Relaxed structures from a DFT study of these cases:
- a 2-atom Mo cluster on monolayer WS2
- a single Mo adatom on monolayer WS2
- a 3-atom Mo cluster on monolayer WS2
- a 4-atom Mo cluster on monolayer WS2
- a 5-atom Mo cluster on monolayer WS2
- a 6-atom Mo cluster on monolayer WS2

They can include metastable forms and reference structures, such as a clean host or a free molecule. Learned potentials proposed many of the starting structures, and made any amorphous part.

A slab (MoS32W16, net moment 6 μB), relaxed in r2SCAN+rVV10:
49
Lattice="12.6804 0 0 6.3402 10.9816 0 0 0 21.6" pbc="T T F"
S 1.579 0.911 2.008
S 4.753 0.912 1.997
S 7.928 0.912 1.997
S 11.101 0.912 2.009
S 3.166 3.66 1.996
S 6.34 3.66 1.996
S 9.515 3.66 1.997
S 12.681 3.66 1.998
S 4.753 6.41 1.997
S 7.927 6.41 1.997
S 11.096 6.406 1.993
S 14.265 6.406 1.993
S 6.34 9.158 2.009
S 9.51 9.152 1.998
S 12.68 9.151 1.993
S 15.851 9.152 1.998
W 0 0 3.576
W 4.754 2.745 3.558
W 7.927 2.745 3.558
W 11.096 2.749 3.562
W 14.265 2.748 3.562
W 6.34 5.492 3.558
W 9.512 5.492 3.558
W 12.68 5.494 3.556
W 15.848 5.492 3.558
W 7.928 8.235 3.562
W 11.098 8.234 3.556
W 14.262 8.234 3.556
W 17.432 8.235 3.562
W 9.512 10.98 3.562
W 12.68 10.979 3.558
W 15.848 10.979 3.562
S 4.761 0.916 5.123
S 7.92 0.916 5.123
S 3.174 3.664 5.123
S 6.34 3.661 5.118
S 9.507 3.665 5.123
S 12.681 3.668 5.127
S 4.754 6.401 5.123
S 7.927 6.401 5.123
S 11.098 6.407 5.121
S 14.263 6.407 5.121
S 9.517 9.147 5.127
S 12.681 9.149 5.121
S 15.844 9.148 5.127
S 1.604 0.926 5.152
S 11.076 0.926 5.152
S 6.34 9.129 5.152
Mo 0.002 0.001 7.049

A slab (MoS32W16, net moment 6 μB), relaxed in r2SCAN+rVV10:
49
Lattice="12.6804 0 0 6.3402 10.9816 0 0 0 21.6" pbc="T T F"
S 1.585 0.918 2.002
S 4.755 0.915 1.994
S 7.925 0.915 1.995
S 11.095 0.915 1.994
S 3.166 3.663 2.003
S 6.34 3.66 1.994
S 9.51 3.66 1.994
S 12.684 3.663 2.003
S 4.753 6.405 2.002
S 7.925 6.405 2.002
S 11.098 6.405 2.002
S 14.266 6.401 2.003
S 6.34 9.152 2.002
S 9.511 9.152 2.002
S 12.68 9.151 1.994
S 15.851 9.152 1.994
W 3.172 0.002 3.563
W 6.34 0 3.557
W 9.51 0 3.557
W 12.678 0.003 3.562
W 1.585 2.746 3.569
W 4.758 2.743 3.552
W 7.925 2.745 3.557
W 11.092 2.743 3.552
W 3.169 5.49 3.569
W 6.339 5.488 3.562
W 9.511 5.487 3.562
W 12.681 5.49 3.569
W 7.925 8.236 3.563
W 11.098 8.237 3.563
W 14.265 8.24 3.552
W 17.432 8.236 3.562
S 1.585 0.911 5.13
S 4.759 0.916 5.123
S 7.925 0.915 5.118
S 11.091 0.916 5.123
S 3.165 3.663 5.143
S 6.342 3.657 5.122
S 9.509 3.657 5.123
S 12.686 3.664 5.143
S 4.759 6.408 5.13
S 7.925 6.404 5.123
S 11.092 6.408 5.13
S 14.266 6.4 5.143
S 6.339 9.152 5.123
S 9.512 9.152 5.124
S 12.683 9.155 5.123
S 15.848 9.155 5.122
Mo 14.262 4.574 7.248

A slab (MoS32W16, net moment 4 μB), relaxed in PBEsol:
49
Lattice="12.5852 0 0 6.2926 10.8991 0 0 0 21.4378" pbc="T T F"
S 3.15 3.631 1.943
S 12.578 3.643 1.948
S 4.723 6.355 1.942
S 15.719 9.084 1.947
S 1.561 0.895 2
S 4.714 0.902 1.964
S 7.868 0.91 1.96
S 11.039 0.893 2.002
S 6.298 3.63 1.957
S 9.439 3.631 1.961
S 7.868 6.365 1.965
S 11.007 6.366 1.965
S 14.148 6.363 1.951
S 6.298 9.1 2
S 9.432 9.087 1.981
S 12.575 9.082 1.964
W 6.295 0.001 3.528
W 4.719 2.725 3.521
W 7.87 2.722 3.528
W 11.026 2.736 3.528
W 14.149 2.751 3.513
W 6.292 5.45 3.522
W 9.439 5.447 3.528
W 12.582 5.452 3.527
W 15.729 5.451 3.506
W 11.009 8.176 3.542
W 14.154 8.175 3.527
W 17.277 8.169 3.512
W 15.728 10.881 3.527
W 3.156 0.001 3.552
W 7.869 8.166 3.552
W 6.303 10.894 3.576
S 4.74 0.919 5.102
S 7.867 0.905 5.095
S 3.149 3.65 5.079
S 6.291 3.634 5.087
S 9.442 3.634 5.096
S 12.587 3.636 5.1
S 4.706 6.348 5.079
S 7.866 6.335 5.102
S 11.011 6.354 5.099
S 14.162 6.356 5.085
S 9.437 9.084 5.117
S 12.588 9.085 5.098
S 15.73 9.079 5.099
S 10.973 0.929 5.18
S 1.662 1 5.178
S 6.256 8.963 5.177
Mo 6.328 10.879 6.436

A slab (MoS32W16, net moment 6 μB), relaxed in rev-vdW-DF2:
49
Lattice="12.6932 0 0 6.3466 10.9926 0 0 0 21.6218" pbc="T T F"
S 1.574 0.909 2.007
S 4.756 0.912 1.985
S 7.937 0.912 1.985
S 11.119 0.909 2.007
S 3.167 3.663 1.985
S 6.346 3.664 1.984
S 9.526 3.663 1.985
S 12.693 3.662 1.986
S 4.758 6.418 1.985
S 7.935 6.418 1.985
S 11.108 6.413 1.979
S 14.279 6.413 1.98
S 6.347 9.175 2.007
S 9.518 9.161 1.986
S 12.693 9.159 1.98
S 15.868 9.161 1.986
W 0 0 3.595
W 4.758 2.747 3.559
W 7.935 2.747 3.558
W 11.108 2.752 3.566
W 14.279 2.752 3.566
W 6.347 5.498 3.558
W 9.523 5.498 3.558
W 12.693 5.502 3.556
W 15.863 5.498 3.558
W 7.937 8.244 3.566
W 11.111 8.242 3.556
W 14.275 8.242 3.556
W 17.45 8.244 3.566
W 9.523 10.99 3.566
W 12.693 10.989 3.558
W 15.864 10.99 3.566
S 4.769 0.918 5.138
S 7.925 0.918 5.138
S 3.179 3.671 5.138
S 6.347 3.664 5.131
S 9.514 3.671 5.138
S 12.693 3.675 5.143
S 4.757 6.404 5.138
S 7.936 6.404 5.138
S 11.109 6.414 5.134
S 14.277 6.414 5.134
S 9.529 9.155 5.143
S 12.693 9.158 5.134
S 15.857 9.155 5.143
S 1.623 0.937 5.185
S 11.07 0.937 5.185
S 6.346 9.118 5.185
Mo -0.001 -0.001 6.892

A slab (Mo2S32W16), relaxed in r2SCAN+rVV10:
50
Lattice="12.6804 0 0 6.3402 10.9816 0 0 0 21.6" pbc="T T F"
S 1.585 0.914 1.996
S 4.755 0.917 1.999
S 7.924 0.918 1.999
S 11.096 0.918 2.003
S 3.172 3.661 1.997
S 6.342 3.659 2
S 9.512 3.664 1.996
S 12.684 3.66 1.999
S 4.756 6.405 2.003
S 7.927 6.406 2.001
S 11.093 6.403 1.995
S 14.265 6.405 2.003
S 6.341 9.15 2.002
S 9.513 9.153 2
S 12.678 9.152 2
S 15.849 9.152 2.004
W 0.002 -0.001 3.562
W 3.169 0.004 3.559
W 6.337 0.002 3.561
W 9.508 0.002 3.564
W 1.59 2.741 3.558
W 4.753 2.745 3.56
W 7.925 2.745 3.558
W 11.098 2.749 3.561
W 3.17 5.487 3.563
W 6.34 5.488 3.563
W 9.51 5.49 3.564
W 12.677 5.487 3.561
W 4.755 8.236 3.564
W 7.926 8.238 3.562
W 11.093 8.235 3.557
W 14.262 8.236 3.564
S 1.587 0.915 5.125
S 4.754 0.917 5.122
S 7.923 0.915 5.127
S 11.097 0.914 5.126
S 3.171 3.658 5.124
S 6.339 3.658 5.126
S 9.514 3.666 5.129
S 12.687 3.657 5.126
S 4.756 6.405 5.124
S 7.922 6.409 5.131
S 11.091 6.4 5.13
S 14.266 6.405 5.127
S 6.341 9.152 5.125
S 9.511 9.157 5.125
S 12.679 9.154 5.126
S 15.85 9.152 5.124
Mo 9.782 4.161 7.708
Mo 10.868 5.868 7.708

A slab (Mo2S32W16), relaxed in r2SCAN+rVV10:
50
Lattice="12.6804 0 0 6.3402 10.9816 0 0 0 21.6" pbc="T T F"
S 1.589 0.914 2.005
S 4.753 0.91 2
S 7.927 0.916 1.999
S 11.098 0.915 2.003
S 3.17 3.662 1.994
S 6.339 3.661 1.994
S 9.511 3.662 2.003
S 12.682 3.662 2.005
S 4.755 6.406 1.994
S 7.925 6.403 1.992
S 11.097 6.409 2.005
S 14.266 6.405 1.995
S 6.337 9.153 1.992
S 9.514 9.153 1.995
S 12.675 9.152 2
S 15.85 9.15 1.994
W 7.92 8.233 3.547
W 6.344 0.002 3.56
W 1.592 2.747 3.565
W 4.755 2.75 3.55
W 7.922 2.748 3.563
W 11.096 2.746 3.566
W 3.171 5.491 3.558
W 6.339 5.491 3.556
W 9.509 5.495 3.565
W 12.685 5.495 3.565
W 4.755 8.236 3.556
W 11.09 8.24 3.571
W 14.269 8.234 3.55
W 6.343 10.979 3.565
W 9.511 10.975 3.571
W 15.851 10.977 3.563
S 1.582 0.917 5.136
S 4.759 0.902 5.138
S 7.93 0.918 5.132
S 11.096 0.913 5.125
S 3.175 3.665 5.126
S 6.336 3.664 5.124
S 9.508 3.662 5.125
S 12.684 3.662 5.126
S 4.755 6.406 5.119
S 7.92 6.406 5.125
S 11.095 6.402 5.136
S 14.272 6.409 5.126
S 6.338 9.146 5.125
S 9.499 9.145 5.128
S 15.851 9.146 5.124
S 12.671 9.161 5.138
Mo 11.703 10.417 7.334
Mo 9.971 9.418 7.656

A slab (Mo2S32W16), relaxed in r2SCAN+rVV10:
50
Lattice="12.6804 0 0 6.3402 10.9816 0 0 0 21.6" pbc="T T F"
S 1.584 0.918 1.995
S 4.759 0.917 2.001
S 7.932 0.915 2.005
S 11.091 0.915 1.999
S 3.171 3.662 1.998
S 6.344 3.666 2.005
S 9.509 3.66 1.998
S 12.679 3.661 1.994
S 4.756 6.408 2.002
S 7.923 6.402 1.999
S 11.095 6.404 1.994
S 14.265 6.405 1.997
S 9.512 9.149 1.995
S 6.338 9.15 1.987
S 12.682 9.151 1.998
S 15.853 9.151 2.002
W -0.001 -0.001 3.553
W 3.17 0 3.559
W 6.344 0 3.564
W 4.757 2.748 3.564
W 7.929 2.747 3.567
W 11.096 2.749 3.559
W 14.263 2.749 3.56
W 6.34 5.494 3.569
W 9.514 5.49 3.559
W 12.677 5.489 3.557
W 15.848 5.491 3.561
W 4.762 8.24 3.562
W 7.924 8.236 3.553
W 11.098 8.232 3.56
W 14.264 8.234 3.561
W 15.853 10.98 3.569
S 1.586 0.916 5.122
S 4.755 0.915 5.123
S 7.925 0.917 5.132
S 11.1 0.92 5.13
S 3.168 3.658 5.127
S 6.341 3.659 5.131
S 9.515 3.663 5.127
S 12.678 3.662 5.124
S 4.739 6.406 5.143
S 7.931 6.407 5.13
S 11.096 6.403 5.124
S 14.26 6.403 5.129
S 15.842 9.137 5.143
S 6.343 9.153 5.121
S 9.511 9.152 5.122
S 12.677 9.15 5.127
Mo 16.846 7.895 7.36
Mo 5.902 8.898 7.655

A slab (Mo2S32W16), relaxed in r2SCAN+rVV10:
50
Lattice="12.6804 0 0 6.3402 10.9816 0 0 0 21.6" pbc="T T F"
S 1.585 0.917 1.997
S 4.753 0.915 2
S 7.925 0.915 2.001
S 11.098 0.915 2
S 3.169 3.661 1.997
S 6.339 3.663 2
S 9.512 3.662 2
S 12.681 3.661 1.997
S 4.754 6.405 1.997
S 7.925 6.406 1.997
S 11.097 6.405 1.997
S 14.266 6.405 1.997
S 12.68 9.149 2
S 15.852 9.149 2
S 6.341 9.151 1.997
S 9.51 9.151 1.997
W 0.006 0.002 3.561
W 3.164 0.002 3.56
W 4.752 2.747 3.561
W 7.925 2.748 3.563
W 11.098 2.747 3.561
W 14.265 2.748 3.56
W 6.335 5.494 3.561
W 9.515 5.494 3.561
W 12.683 5.489 3.56
W 15.848 5.489 3.56
W 4.756 8.23 3.561
W 7.925 8.236 3.553
W 11.094 8.23 3.56
W 14.265 8.233 3.561
W 12.678 10.98 3.563
W 15.853 10.98 3.563
S 1.585 0.92 5.13
S 4.755 0.917 5.124
S 7.925 0.915 5.123
S 11.096 0.917 5.124
S 3.168 3.662 5.125
S 6.338 3.66 5.124
S 9.512 3.66 5.124
S 12.683 3.662 5.125
S 4.751 6.403 5.13
S 7.925 6.402 5.14
S 11.1 6.403 5.13
S 14.265 6.403 5.125
S 12.682 9.15 5.124
S 15.849 9.15 5.124
S 6.337 9.153 5.14
S 9.513 9.153 5.14
Mo 7.927 8.237 7.126
Mo 7.936 8.242 9.152

A slab (Mo2S32W16), relaxed in PBEsol:
50
Lattice="12.5852 0 0 6.2926 10.8991 0 0 0 21.4378" pbc="T T F"
S 1.572 0.911 1.968
S 4.717 0.907 1.96
S 7.877 0.915 1.959
S 11.016 0.908 1.974
S 3.148 3.636 1.968
S 6.289 3.634 1.967
S 9.441 3.637 1.974
S 12.589 3.635 1.976
S 4.719 6.358 1.969
S 7.866 6.353 1.965
S 11.014 6.355 1.969
S 14.162 6.358 1.968
S 6.288 9.085 1.965
S 9.438 9.082 1.961
S 12.583 9.081 1.96
S 15.731 9.078 1.967
W 6.301 0.005 3.516
W 1.581 2.727 3.539
W 4.717 2.724 3.527
W 7.862 2.726 3.536
W 11.014 2.726 3.54
W 6.293 5.45 3.534
W 3.148 5.45 3.537
W 9.44 5.454 3.54
W 12.591 5.456 3.539
W 4.72 8.174 3.534
W 7.858 8.169 3.525
W 11.01 8.176 3.534
W 14.156 8.172 3.527
W 6.297 10.898 3.54
W 9.439 10.896 3.534
W 15.731 10.895 3.536
S 1.575 0.908 5.114
S 4.729 0.863 5.114
S 7.867 0.909 5.104
S 11.012 0.906 5.103
S 3.152 3.635 5.107
S 6.287 3.633 5.102
S 9.437 3.634 5.103
S 12.59 3.635 5.104
S 4.72 6.358 5.102
S 7.863 6.357 5.107
S 11.012 6.359 5.114
S 14.163 6.362 5.107
S 6.291 9.08 5.107
S 9.433 9.079 5.09
S 12.551 9.114 5.115
S 15.729 9.078 5.103
Mo 11.521 10.285 7.223
Mo 9.844 9.318 7.495

A slab (Mo2S32W16), relaxed in rev-vdW-DF2:
50
Lattice="12.6932 0 0 6.3466 10.9926 0 0 0 21.6218" pbc="T T F"
S 1.588 0.918 1.993
S 4.758 0.914 1.984
S 7.942 0.921 1.983
S 11.111 0.917 1.996
S 3.174 3.667 1.989
S 6.343 3.665 1.988
S 9.523 3.668 1.996
S 12.697 3.666 1.998
S 4.759 6.412 1.99
S 7.933 6.407 1.985
S 11.109 6.412 1.993
S 14.283 6.412 1.989
S 6.342 9.163 1.985
S 9.52 9.161 1.984
S 12.69 9.16 1.984
S 15.866 9.157 1.988
W 6.354 0.004 3.551
W 4.758 2.748 3.556
W 11.108 2.749 3.571
W 1.595 2.75 3.57
W 7.93 2.75 3.565
W 3.175 5.497 3.566
W 6.346 5.496 3.563
W 9.52 5.501 3.57
W 12.699 5.502 3.57
W 4.76 8.244 3.563
W 7.924 8.239 3.553
W 11.105 8.247 3.569
W 14.279 8.242 3.556
W 6.351 10.991 3.57
W 9.521 10.99 3.568
W 15.867 10.989 3.565
S 7.937 0.918 5.143
S 11.107 0.914 5.142
S 3.179 3.666 5.146
S 6.342 3.664 5.141
S 9.518 3.666 5.142
S 12.698 3.667 5.143
S 4.761 6.413 5.139
S 7.929 6.412 5.145
S 14.284 6.417 5.146
S 6.344 9.157 5.145
S 9.509 9.155 5.131
S 15.864 9.156 5.141
S 1.587 0.917 5.153
S 4.77 0.879 5.154
S 11.107 6.412 5.153
S 12.666 9.188 5.154
Mo 11.613 10.37 7.344
Mo 9.931 9.399 7.596

A slab (Mo2S32W16), relaxed in PBEsol:
50
Lattice="12.5852 0 0 6.2926 10.8991 0 0 0 21.4378" pbc="T T F"
S 1.573 0.909 1.966
S 4.716 0.91 1.969
S 7.866 0.908 1.969
S 11.016 0.91 1.969
S 3.146 3.633 1.966
S 6.289 3.635 1.969
S 9.443 3.635 1.969
S 12.585 3.633 1.966
S 4.719 6.357 1.966
S 7.865 6.357 1.965
S 11.012 6.358 1.965
S 14.159 6.358 1.965
S 6.292 9.083 1.965
S 9.439 9.083 1.965
S 12.585 9.079 1.969
S 15.731 9.079 1.968
W 0.006 0.002 3.535
W 3.14 0.002 3.534
W 4.716 2.727 3.537
W 7.866 2.728 3.534
W 11.015 2.727 3.537
W 14.158 2.727 3.533
W 12.588 5.448 3.532
W 15.729 5.448 3.533
W 6.288 5.454 3.535
W 9.443 5.454 3.534
W 4.721 8.168 3.534
W 7.866 8.174 3.523
W 11.01 8.169 3.534
W 14.158 8.171 3.536
W 12.582 10.898 3.534
W 15.734 10.898 3.534
S 1.573 0.912 5.108
S 4.718 0.909 5.102
S 7.866 0.908 5.098
S 11.012 0.909 5.102
S 3.143 3.635 5.103
S 6.292 3.633 5.102
S 9.44 3.633 5.102
S 12.589 3.636 5.103
S 4.715 6.356 5.108
S 7.866 6.359 5.121
S 11.016 6.355 5.108
S 14.158 6.354 5.103
S 6.293 9.082 5.121
S 9.438 9.082 5.121
S 12.585 9.082 5.102
S 15.731 9.082 5.101
Mo 7.867 8.175 7.039
Mo 7.875 8.178 8.982

A slab (Mo2S32W16), relaxed in rev-vdW-DF2:
50
Lattice="12.6932 0 0 6.3466 10.9926 0 0 0 21.6218" pbc="T T F"
S 1.585 0.917 1.988
S 4.76 0.915 1.991
S 7.932 0.916 1.994
S 11.111 0.916 1.992
S 3.171 3.665 1.988
S 6.346 3.667 1.991
S 9.521 3.666 1.991
S 12.695 3.664 1.988
S 4.76 6.411 1.988
S 7.933 6.41 1.985
S 11.107 6.413 1.988
S 14.28 6.411 1.988
S 6.346 9.163 1.985
S 9.522 9.16 1.985
S 12.692 9.159 1.992
S 15.867 9.158 1.991
W 0.006 0.001 3.566
W 3.168 0.001 3.562
W 4.757 2.75 3.564
W 11.11 2.75 3.565
W 7.933 2.751 3.567
W 14.28 2.751 3.565
W 6.343 5.501 3.565
W 9.524 5.5 3.564
W 12.696 5.495 3.562
W 15.864 5.495 3.564
W 4.761 8.239 3.563
W 7.933 8.245 3.551
W 11.105 8.239 3.565
W 14.28 8.241 3.565
W 12.691 10.991 3.569
W 15.869 10.991 3.566
S 1.589 0.92 5.147
S 4.756 0.918 5.141
S 7.935 0.916 5.14
S 11.106 0.918 5.142
S 3.172 3.665 5.142
S 6.344 3.664 5.141
S 9.522 3.665 5.142
S 12.695 3.667 5.142
S 4.755 6.411 5.146
S 11.111 6.409 5.146
S 14.279 6.409 5.141
S 12.694 9.157 5.143
S 15.866 9.159 5.141
S 7.934 6.416 5.155
S 6.349 9.158 5.155
S 9.517 9.16 5.154
Mo 7.935 8.246 7.166
Mo 7.944 8.249 9.109

A slab (Mo3S32W16, net moment 2 μB), relaxed in r2SCAN+rVV10:
51
Lattice="12.6804 0 0 6.3402 10.9816 0 0 0 21.6" pbc="T T F"
S 1.582 0.923 1.994
S 4.75 0.917 1.999
S 7.923 0.92 1.988
S 11.106 0.929 1.984
S 3.176 3.657 2.016
S 6.34 3.663 2.003
S 9.515 3.668 2.009
S 12.683 3.662 2.015
S 4.746 6.406 1.991
S 7.932 6.411 1.99
S 11.097 6.403 2.011
S 14.265 6.402 2.013
S 9.51 9.145 1.99
S 12.676 9.14 2.002
S 15.844 9.138 1.982
S 6.338 9.154 1.99
W 7.932 2.749 3.547
W 6.343 5.515 3.545
W 17.433 8.236 3.549
W 9.494 10.967 3.548
W 12.678 10.971 3.539
W 15.863 10.975 3.532
W 12.678 0.003 3.553
W 1.588 2.741 3.572
W 4.766 2.737 3.577
W 11.094 2.743 3.569
W 3.175 5.489 3.571
W 9.504 5.498 3.57
W 12.679 5.49 3.576
W 7.923 8.238 3.555
W 11.086 8.236 3.567
W 14.266 8.236 3.566
S 1.58 0.904 5.123
S 4.744 0.898 5.13
S 7.956 0.889 5.126
S 11.091 0.906 5.119
S 3.174 3.66 5.14
S 6.341 3.686 5.13
S 12.682 3.656 5.134
S 4.761 6.419 5.122
S 7.917 6.418 5.124
S 11.091 6.41 5.134
S 14.271 6.408 5.132
S 6.335 9.154 5.112
S 9.499 9.151 5.124
S 15.858 9.158 5.116
S 9.514 3.671 5.163
S 12.676 9.146 5.153
Mo 7.621 2.522 6.912
Mo 6.387 0.431 6.966
Mo 6.077 2.035 8.459

A slab (Mo3S32W16, net moment 2 μB), relaxed in r2SCAN+rVV10:
51
Lattice="12.6804 0 0 6.3402 10.9816 0 0 0 21.6" pbc="T T F"
S 1.576 0.925 1.979
S 4.766 0.892 2.033
S 7.92 0.909 2.022
S 11.094 0.921 1.987
S 3.174 3.655 1.993
S 6.349 3.655 2
S 9.518 3.661 1.986
S 12.687 3.663 1.997
S 4.751 6.404 1.988
S 7.925 6.406 1.98
S 11.102 6.413 1.992
S 14.27 6.409 1.998
S 6.336 9.149 1.984
S 9.507 9.143 1.984
S 15.848 9.148 1.989
S 12.683 9.17 2.027
W 12.677 0.002 3.544
W 6.342 5.505 3.545
W 9.512 5.495 3.546
W 7.922 8.233 3.549
W 9.47 10.964 3.549
W 6.356 0.006 3.59
W 1.59 2.743 3.558
W 4.755 2.737 3.554
W 7.943 2.75 3.558
W 11.1 2.747 3.556
W 3.175 5.486 3.558
W 12.683 5.494 3.558
W 11.076 8.24 3.559
W 14.283 8.24 3.56
W 17.434 8.236 3.553
W 15.864 10.975 3.556
S 1.561 0.909 5.12
S 11.107 0.916 5.116
S 3.18 3.657 5.13
S 6.34 3.66 5.109
S 9.523 3.679 5.118
S 12.685 3.663 5.118
S 4.758 6.409 5.116
S 7.925 6.408 5.112
S 11.091 6.404 5.116
S 14.272 6.403 5.119
S 9.492 9.145 5.123
S 6.338 9.151 5.109
S 15.86 9.152 5.129
S 4.604 0.915 5.239
S 8.031 0.963 5.233
S 12.676 9.107 5.16
Mo 6.333 0.115 6.55
Mo 6.802 2.519 7.253
Mo 4.876 1.815 7.541

A slab (Mo3S32W16, net moment 2 μB), relaxed in r2SCAN+rVV10:
51
Lattice="12.6804 0 0 6.3402 10.9816 0 0 0 21.6" pbc="T T F"
S 1.587 0.909 2.003
S 4.748 0.906 1.999
S 7.922 0.907 1.988
S 11.095 0.912 1.996
S 3.164 3.655 1.993
S 6.326 3.655 1.983
S 9.503 3.653 1.992
S 12.677 3.651 2.004
S 4.748 6.407 1.992
S 7.905 6.406 1.994
S 11.084 6.41 2.012
S 14.274 6.415 1.982
S 9.509 9.143 2.007
S 12.683 9.148 1.997
S 6.342 9.151 2.001
S 15.851 9.153 1.998
W 7.906 2.739 3.544
W 9.485 5.491 3.523
W 12.695 5.506 3.547
W -0.001 0 3.563
W 6.342 0 3.557
W 9.508 0.002 3.56
W 1.593 2.739 3.562
W 4.749 2.741 3.558
W 11.086 2.744 3.558
W 3.168 5.488 3.555
W 6.324 5.48 3.552
W 4.754 8.236 3.56
W 7.924 8.232 3.565
W 11.11 8.243 3.582
W 14.268 8.236 3.561
W 9.509 10.972 3.568
S 1.586 0.91 5.127
S 4.755 0.912 5.122
S 7.922 0.918 5.119
S 11.093 0.914 5.125
S 9.498 3.638 5.133
S 3.172 3.659 5.124
S 6.333 3.653 5.118
S 12.671 3.683 5.127
S 4.749 6.403 5.12
S 7.889 6.407 5.144
S 14.275 6.407 5.126
S 9.509 9.144 5.139
S 6.336 9.151 5.124
S 12.695 9.167 5.134
S 15.852 9.152 5.122
S 11.257 6.481 5.239
Mo 9.686 5.533 6.558
Mo 11.672 4.239 7.359
Mo 11.976 6.297 7.568

A slab (Mo3S32W16, net moment 2 μB), relaxed in r2SCAN+rVV10:
51
Lattice="12.6804 0 0 6.3402 10.9816 0 0 0 21.6" pbc="T T F"
S 1.585 0.928 2.003
S 4.76 0.92 1.987
S 7.925 0.918 1.996
S 11.09 0.921 1.987
S 3.159 3.66 2.016
S 6.336 3.66 2.001
S 9.515 3.66 2.001
S 12.692 3.66 2.016
S 4.754 6.405 1.994
S 7.925 6.403 2.002
S 11.096 6.405 1.995
S 14.265 6.415 1.99
S 6.342 9.145 1.989
S 9.509 9.145 1.99
S 12.681 9.156 1.993
S 15.85 9.156 1.993
W 3.181 0 3.548
W 12.669 0 3.548
W 6.339 0.003 3.559
W 9.511 0.002 3.559
W 1.585 2.738 3.568
W 4.754 2.732 3.564
W 7.925 2.745 3.56
W 11.097 2.732 3.564
W 6.336 5.49 3.563
W 9.514 5.49 3.563
W 12.691 5.509 3.557
W 15.84 5.509 3.557
W 7.925 8.238 3.56
W 11.098 8.237 3.554
W 14.265 8.243 3.558
W 17.433 8.237 3.554
S 4.75 0.908 5.129
S 7.925 0.915 5.122
S 11.1 0.908 5.129
S 6.343 3.658 5.123
S 9.508 3.658 5.123
S 4.753 6.414 5.122
S 7.925 6.407 5.122
S 11.097 6.414 5.122
S 14.266 6.419 5.13
S 6.335 9.151 5.119
S 9.516 9.152 5.119
S 12.68 9.155 5.119
S 15.851 9.155 5.119
S 1.585 0.814 5.186
S 3.204 3.681 5.162
S 12.647 3.681 5.162
Mo 1.585 2.642 6.673
Mo 1.576 0.457 7.776
Mo 1.576 2.134 8.991

A slab (Mo3S32W16, net moment 2 μB), relaxed in r2SCAN+rVV10:
51
Lattice="12.6804 0 0 6.3402 10.9816 0 0 0 21.6" pbc="T T F"
S 1.586 0.92 1.987
S 4.772 0.907 2.005
S 7.913 0.905 2.014
S 11.099 0.92 1.986
S 3.159 3.669 1.983
S 6.348 3.67 1.988
S 9.501 3.656 2.006
S 12.675 3.663 2.002
S 4.759 6.407 1.99
S 7.927 6.407 1.997
S 11.093 6.408 2.005
S 14.261 6.411 1.999
S 6.346 9.148 1.991
S 9.515 9.146 1.991
S 15.854 9.142 1.986
S 12.683 9.158 2.021
W 0.002 0.001 3.549
W 4.755 2.764 3.532
W 15.871 10.963 3.545
W 1.586 2.744 3.557
W 7.904 2.746 3.567
W 11.09 2.74 3.563
W 3.171 5.495 3.553
W 6.339 5.499 3.558
W 9.506 5.49 3.565
W 12.678 5.493 3.565
W 4.759 8.235 3.555
W 7.929 8.238 3.559
W 11.088 8.237 3.569
W 14.28 8.239 3.566
W 9.505 10.974 3.552
W 12.678 10.971 3.579
S 1.58 0.912 5.116
S 11.105 0.908 5.119
S 3.17 3.667 5.12
S 6.32 3.658 5.135
S 9.505 3.66 5.129
S 12.679 3.657 5.12
S 4.755 6.411 5.12
S 7.923 6.411 5.126
S 11.09 6.401 5.13
S 14.272 6.402 5.124
S 6.343 9.153 5.116
S 9.508 9.158 5.131
S 15.865 9.151 5.127
S 7.987 0.922 5.153
S 4.695 0.954 5.165
S 12.682 9.106 5.182
Mo 6.33 0.139 6.669
Mo 5.35 2.283 7.352
Mo 6.831 1.52 8.59

A slab (Mo3S32W16, net moment 2 μB), relaxed in PBEsol:
51
Lattice="12.5852 0 0 6.2926 10.8991 0 0 0 21.4378" pbc="T T F"
S 1.564 0.92 1.947
S 7.863 6.357 1.949
S 4.734 0.882 1.996
S 7.858 0.899 1.989
S 11.01 0.914 1.957
S 3.152 3.627 1.962
S 6.3 3.63 1.966
S 9.446 3.633 1.954
S 12.592 3.636 1.966
S 4.715 6.357 1.958
S 11.02 6.365 1.959
S 14.164 6.36 1.968
S 6.287 9.08 1.953
S 9.437 9.075 1.95
S 12.589 9.106 1.996
S 15.731 9.081 1.959
W 12.583 0.001 3.517
W 1.579 2.722 3.532
W 4.725 2.712 3.526
W 7.879 2.728 3.528
W 11.016 2.726 3.529
W 3.153 5.445 3.532
W 6.293 5.462 3.52
W 9.44 5.454 3.518
W 12.588 5.453 3.532
W 7.863 8.173 3.52
W 10.993 8.18 3.53
W 14.176 8.178 3.533
W 17.303 8.175 3.529
W 9.402 10.882 3.521
W 15.743 10.892 3.532
W 6.307 0.009 3.568
S 1.552 0.902 5.098
S 11.025 0.909 5.094
S 3.161 3.626 5.107
S 6.29 3.625 5.091
S 12.59 3.634 5.095
S 9.448 3.651 5.094
S 4.723 6.361 5.096
S 7.867 6.361 5.088
S 11.006 6.357 5.092
S 14.166 6.354 5.098
S 12.578 9.034 5.137
S 6.294 9.083 5.088
S 9.423 9.079 5.101
S 15.738 9.084 5.109
S 4.558 0.913 5.217
S 7.976 0.959 5.209
Mo 6.276 0.107 6.493
Mo 6.763 2.487 7.181
Mo 4.83 1.803 7.512
